Relaxed structures: R-3m RbLuO2(0001) on I-42d CuInSe2(101)

8 cells of RbLuO2(0001) on 2 of CuInSe2(101), with [1-100] along [010]; the film is strained by −0.8% and −3.6% in the plane and +1.0% along its normal. The learned potential PET-MAD placed the film on the substrate, for up to three pairs of terminations. DFT then relaxed up to 6 Å on each side of the interface, with the rest of the substrate held and the rest of the film rigid, and the same atoms of each slab alone.

The interface (20 Cu, 20 In, 24 Lu, 48 O, 24 Rb and 40 Se atoms), relaxed in r2SCAN+rVV10:
176
Lattice="5.7861 0 0 0 12.9748 0 0 0 60.48" pbc="T T F"
Se 1.609 2.059 7.133
Se 4.502 8.546 7.133
Cu 0.001 0.68 7.907
Cu 2.894 7.167 7.907
Cu 0.295 3.376 8.502
Cu 3.188 9.863 8.502
Se 1.304 5.729 8.681
Se 4.197 12.217 8.681
In 2.775 1.387 9.325
In 5.669 7.874 9.325
Se 4.431 3.284 10.14
Se 1.538 9.772 10.14
In 2.871 5.309 10.729
In 5.764 11.796 10.729
Se 1.455 0.802 11.531
Se 4.348 7.289 11.531
Cu 0 2.654 12.023
Cu 2.893 9.141 12.023
Se 1.272 4.598 12.67
Se 4.165 11.085 12.67
Cu 2.893 0.055 13.318
Cu 0 6.542 13.318
Se 4.34 1.922 13.809
Se 1.446 8.409 13.809
In 2.893 3.944 14.612
In 0 10.431 14.612
Se 4.514 5.888 15.26
Se 1.621 12.376 15.26
In 0 1.345 15.907
In 2.893 7.833 15.907
Se 1.446 3.368 16.711
Se 4.34 9.855 16.711
Cu 0 5.234 17.202
Cu 2.893 11.721 17.202
Se 4.165 0.691 17.849
Se 1.272 7.178 17.849
Cu 2.893 2.635 18.497
Cu 0 9.123 18.497
Se 4.34 4.502 18.988
Se 1.446 10.989 18.988
In 0 0.037 19.791
In 2.893 6.524 19.791
Se 1.621 1.981 20.439
Se 4.514 8.469 20.439
In 0 3.926 21.086
In 2.893 10.413 21.086
Se 1.446 5.948 21.89
Se 4.34 12.435 21.89
Cu 2.893 1.327 22.381
Cu 0 7.814 22.381
Se 4.165 3.271 23.028
Se 1.272 9.759 23.028
Cu 2.893 5.216 23.675
Cu 0 11.703 23.675
Se 1.446 0.595 24.166
Se 4.34 7.082 24.166
In 0 2.617 24.97
In 2.893 9.104 24.97
Se 1.621 4.561 25.617
Se 4.514 11.049 25.617
In 2.893 0.018 26.265
In 0 6.506 26.265
Se 4.33 2.038 27.057
Se 1.439 8.525 27.065
Cu 2.92 3.934 27.547
Cu 0.005 10.4 27.599
Se 4.135 5.906 28.182
Se 1.29 12.34 28.225
Cu 5.767 1.318 28.86
Cu 2.721 7.747 28.983
Se 1.423 3.182 29.241
Se 4.217 9.661 29.271
In 5.676 5.095 30.13
In 3 11.859 30.182
In 0.606 9.221 30.541
Se 4.59 0.744 30.856
Se 1.616 6.93 30.952
In 2.679 2.551 31.525
Se 1.631 10.889 32.14
Se 4.288 4.601 32.193
Rb 1.391 5.043 34.223
Rb 4.641 7.843 34.197
Rb 4.664 11.419 34.224
Rb 5.006 1.851 34.267
O 0.031 0.072 36.223
O 0.01 9.776 36.194
O 3.023 1.691 36.267
O 0.101 3.335 36.282
O 2.945 4.935 36.339
O 0.071 6.518 36.257
O 3.004 8.145 36.269
O 3.008 11.413 36.294
Lu 1.059 11.408 37.242
Lu 1.084 1.678 37.296
Lu 3.955 3.318 37.34
Lu 1.062 8.173 37.26
Lu 3.947 0.063 37.373
Lu 1.046 4.926 37.44
Lu 3.945 6.536 37.37
Lu 3.94 9.781 37.363
O 2.007 0.049 38.471
O 4.942 1.688 38.503
O 2.033 3.282 38.52
O 4.915 4.925 38.547
O 2.017 6.576 38.52
O 4.939 8.166 38.501
O 1.997 9.792 38.458
O 4.939 11.406 38.497
Rb 0.12 0.057 40.601
Rb 3.014 1.679 40.601
Rb 0.12 3.301 40.601
Rb 3.014 4.922 40.601
Rb 0.12 6.544 40.601
Rb 3.014 8.166 40.601
Rb 0.12 9.788 40.601
Rb 3.014 11.41 40.601
O 3.969 0.058 42.718
O 1.076 1.68 42.718
O 3.969 3.301 42.718
O 1.076 4.923 42.718
O 3.969 6.545 42.718
O 1.076 8.167 42.718
O 3.969 9.789 42.718
O 1.076 11.411 42.718
Lu 2.049 0.057 43.856
Lu 4.942 1.679 43.856
Lu 2.049 3.301 43.856
Lu 4.942 4.923 43.856
Lu 2.049 6.545 43.856
Lu 4.942 8.166 43.856
Lu 2.049 9.788 43.856
Lu 4.942 11.41 43.856
O 0.128 0.057 44.995
O 3.021 1.679 44.995
O 0.128 3.301 44.995
O 3.021 4.923 44.995
O 0.128 6.545 44.995
O 3.021 8.167 44.995
O 0.128 9.788 44.995
O 3.021 11.41 44.995
Rb 3.978 0.057 47.11
Rb 1.085 1.679 47.11
Rb 3.978 3.301 47.11
Rb 1.085 4.922 47.11
Rb 3.978 6.544 47.11
Rb 1.085 8.166 47.11
Rb 3.978 9.788 47.11
Rb 1.085 11.41 47.11
O 2.087 0.055 49.2
O 4.934 1.677 49.167
O 2.087 3.299 49.2
O 4.934 4.921 49.167
O 2.087 6.542 49.2
O 4.934 8.164 49.167
O 2.087 9.786 49.2
O 4.934 11.408 49.167
Lu 0.154 0.055 50.31
Lu 0.154 3.299 50.31
Lu 0.154 6.542 50.31
Lu 0.154 9.786 50.31
Lu 3.019 1.677 50.421
Lu 3.019 4.921 50.421
Lu 3.019 8.164 50.421
Lu 3.019 11.408 50.421
O 4.067 0.056 51.519
O 1.075 1.677 51.451
O 4.067 3.3 51.519
O 1.075 4.921 51.451
O 4.067 6.544 51.519
O 1.075 8.165 51.451
O 4.067 9.787 51.519
O 1.075 11.408 51.451
Rb 5.079 1.679 53.412
Rb 5.079 4.923 53.412
Rb 5.079 8.166 53.412
Rb 5.079 11.41 53.412

The strained slab of R-3m RbLuO2(0001) alone (24 Lu, 48 O and 24 Rb atoms), relaxed in r2SCAN+rVV10:
96
Lattice="5.7861 0 0 0 12.9748 0 0 0 33.6" pbc="T T F"
Rb 4.75 1.881 7.348
Rb 1.299 4.929 7.341
Rb 4.749 7.962 7.349
Rb 4.782 11.408 7.341
O 0.012 0.077 9.146
O 0.011 9.765 9.146
O 3.005 1.698 9.228
O 0.076 3.336 9.206
O 0.076 6.506 9.207
O 3.004 8.144 9.228
O 3.013 11.408 9.233
O 2.928 4.921 9.28
Lu 1.066 11.409 10.239
Lu 1.065 1.676 10.264
Lu 3.932 3.313 10.345
Lu 3.932 6.529 10.346
Lu 1.065 8.166 10.265
Lu 3.932 0.06 10.367
Lu 3.931 9.782 10.367
Lu 1.035 4.921 10.451
O 1.992 0.048 11.429
O 1.992 9.794 11.429
O 4.936 1.689 11.466
O 2.014 3.278 11.49
O 4.904 4.921 11.517
O 2.014 6.564 11.49
O 4.936 8.154 11.467
O 4.941 11.408 11.463
Rb 0.109 0.056 13.583
Rb 3.002 1.677 13.583
Rb 0.109 3.299 13.583
Rb 3.002 4.921 13.583
Rb 0.109 6.543 13.583
Rb 3.002 8.165 13.583
Rb 0.109 9.787 13.583
Rb 3.002 11.409 13.583
O 3.958 0.057 15.7
O 1.065 1.678 15.7
O 3.958 3.3 15.7
O 1.065 4.922 15.7
O 3.958 6.544 15.7
O 1.065 8.166 15.7
O 3.958 9.788 15.7
O 1.065 11.409 15.7
Lu 2.038 0.056 16.838
Lu 4.931 1.678 16.838
Lu 2.038 3.3 16.838
Lu 4.931 4.921 16.838
Lu 2.038 6.543 16.838
Lu 4.931 8.165 16.838
Lu 2.038 9.787 16.838
Lu 4.931 11.409 16.838
O 0.117 0.056 17.977
O 3.01 1.678 17.977
O 0.117 3.3 17.977
O 3.01 4.922 17.977
O 0.117 6.544 17.977
O 3.01 8.165 17.977
O 0.117 9.787 17.977
O 3.01 11.409 17.977
Rb 3.967 0.056 20.092
Rb 1.074 1.677 20.092
Rb 3.967 3.299 20.092
Rb 1.074 4.921 20.092
Rb 3.967 6.543 20.092
Rb 1.074 8.165 20.092
Rb 3.967 9.787 20.092
Rb 1.074 11.409 20.092
O 4.923 1.676 22.149
O 4.923 4.92 22.149
O 4.923 8.163 22.149
O 4.923 11.407 22.149
O 2.076 0.054 22.181
O 2.076 3.297 22.181
O 2.076 6.541 22.181
O 2.076 9.785 22.181
Lu 0.143 0.054 23.292
Lu 0.143 3.298 23.292
Lu 0.143 6.541 23.292
Lu 0.143 9.785 23.292
Lu 3.008 1.676 23.403
Lu 3.008 4.919 23.403
Lu 3.008 8.163 23.403
Lu 3.008 11.407 23.403
O 1.064 1.676 24.433
O 1.064 4.92 24.433
O 1.064 8.164 24.433
O 1.064 11.407 24.433
O 4.056 0.055 24.501
O 4.056 3.299 24.501
O 4.056 6.542 24.501
O 4.056 9.786 24.501
Rb 5.068 1.678 26.394
Rb 5.068 4.922 26.394
Rb 5.068 8.165 26.394
Rb 5.068 11.409 26.394

The interface (20 Cu, 20 In, 24 Lu, 48 O, 24 Rb and 40 Se atoms), relaxed in r2SCAN+rVV10:
176
Lattice="5.7861 0 0 0 12.9748 0 0 0 60.48" pbc="T T F"
Se 1.385 5.8 7.114
Se 4.278 12.288 7.114
Se 4.601 3.359 8.282
Se 1.708 9.846 8.282
In 3.33 1.174 8.49
In 0.437 7.661 8.49
In 2.916 5.156 9.057
In 0.023 11.643 9.057
Se 1.32 0.78 10.017
Se 4.214 7.267 10.017
Cu 5.642 2.715 10.339
Cu 2.749 9.202 10.339
Se 1.292 4.567 11.052
Se 4.185 11.055 11.052
Cu 2.911 0.029 11.681
Cu 0.018 6.517 11.681
Se 4.328 1.921 12.208
Se 1.435 8.408 12.208
In 2.893 3.944 13.003
In 0 10.431 13.003
Se 4.514 5.888 13.65
Se 1.621 12.376 13.65
In 0 1.345 14.298
In 2.893 7.833 14.298
Se 1.446 3.368 15.102
Se 4.34 9.855 15.102
Cu 0 5.234 15.593
Cu 2.893 11.721 15.593
Se 4.165 0.691 16.24
Se 1.272 7.178 16.24
Cu 2.893 2.635 16.887
Cu 0 9.123 16.887
Se 4.34 4.502 17.378
Se 1.446 10.989 17.378
In 0 0.037 18.182
In 2.893 6.524 18.182
Se 1.621 1.981 18.829
Se 4.514 8.469 18.829
In 0 3.926 19.477
In 2.893 10.413 19.477
Se 1.446 5.948 20.28
Se 4.34 12.435 20.28
Cu 2.893 1.327 20.771
Cu 0 7.814 20.771
Se 4.165 3.271 21.419
Se 1.272 9.759 21.419
Cu 2.893 5.216 22.066
Cu 0 11.703 22.066
Se 1.446 0.595 22.557
Se 4.34 7.082 22.557
In 0 2.617 23.361
In 2.893 9.104 23.361
Se 1.621 4.561 24.008
Se 4.514 11.049 24.008
In 2.893 0.018 24.656
In 0 6.506 24.656
Se 4.34 2.041 25.459
Se 1.446 8.528 25.459
Cu 2.893 3.907 25.95
Cu 0 10.395 25.95
Se 4.165 5.851 26.598
Se 1.272 12.339 26.598
Cu 0.001 1.304 27.225
Cu 2.898 7.798 27.227
Se 1.471 3.146 27.726
Se 4.346 9.651 27.732
In 0.027 5.171 28.484
In 2.893 11.669 28.523
Se 4.502 0.688 29.179
Se 1.592 7.175 29.168
In 2.825 2.589 29.893
In 5.709 9.088 29.887
Se 4.29 4.694 30.604
Se 1.33 11.221 30.64
Cu 3.268 6.972 30.748
Cu 0.387 0.608 30.784
Cu 0.138 3.296 31.358
Cu 2.921 9.795 31.384
Se 4.507 8.379 32.106
Se 1.726 1.907 32.151
Rb 4.722 1.906 34.33
Rb 4.828 5.372 34.307
Rb 1.458 8.346 34.302
Rb 4.856 11.431 34.288
O 0.074 0.28 36.196
O 0.07 3.556 36.2
O 0.149 9.991 36.247
O 3.064 1.918 36.302
O 3.071 5.18 36.269
O 0.146 6.815 36.255
O 3.009 8.402 36.333
O 3.079 11.633 36.26
Lu 1.117 1.918 37.26
Lu 1.132 5.158 37.287
Lu 1.136 11.65 37.279
Lu 3.999 0.286 37.391
Lu 3.997 3.548 37.394
Lu 4.006 6.796 37.372
Lu 4.009 10.014 37.361
Lu 1.106 8.407 37.46
O 2.057 0.298 38.466
O 4.999 1.917 38.506
O 2.055 3.534 38.47
O 5.002 5.17 38.508
O 2.083 6.76 38.523
O 4.977 8.407 38.549
O 2.086 10.052 38.517
O 5.005 11.639 38.501
Rb 0.179 0.296 40.609
Rb 3.072 1.918 40.609
Rb 0.179 3.54 40.609
Rb 3.072 5.162 40.609
Rb 0.179 6.784 40.609
Rb 3.072 8.405 40.609
Rb 0.179 10.027 40.609
Rb 3.072 11.649 40.609
O 4.028 0.297 42.725
O 1.135 1.919 42.725
O 4.028 3.541 42.725
O 1.135 5.162 42.725
O 4.028 6.784 42.725
O 1.135 8.406 42.725
O 4.028 10.028 42.725
O 1.135 11.65 42.725
Lu 2.108 0.296 43.863
Lu 5.001 1.918 43.863
Lu 2.108 3.54 43.863
Lu 5.001 5.162 43.863
Lu 2.108 6.784 43.863
Lu 5.001 8.406 43.863
Lu 2.108 10.027 43.863
Lu 5.001 11.649 43.863
O 0.187 0.297 45.002
O 3.08 1.918 45.002
O 0.187 3.54 45.002
O 3.08 5.162 45.002
O 0.187 6.784 45.002
O 3.08 8.406 45.002
O 0.187 10.028 45.002
O 3.08 11.649 45.002
Rb 4.036 0.296 47.118
Rb 1.143 1.918 47.118
Rb 4.036 3.54 47.118
Rb 1.143 5.162 47.118
Rb 4.036 6.784 47.118
Rb 1.143 8.405 47.118
Rb 4.036 10.027 47.118
Rb 1.143 11.649 47.118
O 2.146 0.294 49.207
O 4.993 1.916 49.174
O 2.146 3.538 49.207
O 4.993 5.16 49.174
O 2.146 6.782 49.207
O 4.993 8.404 49.174
O 2.146 10.025 49.207
O 4.993 11.647 49.174
Lu 0.212 0.294 50.318
Lu 0.212 3.538 50.318
Lu 0.212 6.782 50.318
Lu 0.212 10.025 50.318
Lu 3.077 1.916 50.428
Lu 3.077 5.16 50.428
Lu 3.077 8.403 50.428
Lu 3.077 11.647 50.428
O 4.125 0.295 51.527
O 1.134 1.917 51.458
O 4.125 3.539 51.527
O 1.134 5.16 51.458
O 4.125 6.783 51.527
O 1.134 8.404 51.458
O 4.125 10.026 51.527
O 1.134 11.648 51.458
Rb 5.138 1.918 53.419
Rb 5.138 5.162 53.419
Rb 5.138 8.406 53.419
Rb 5.138 11.649 53.419
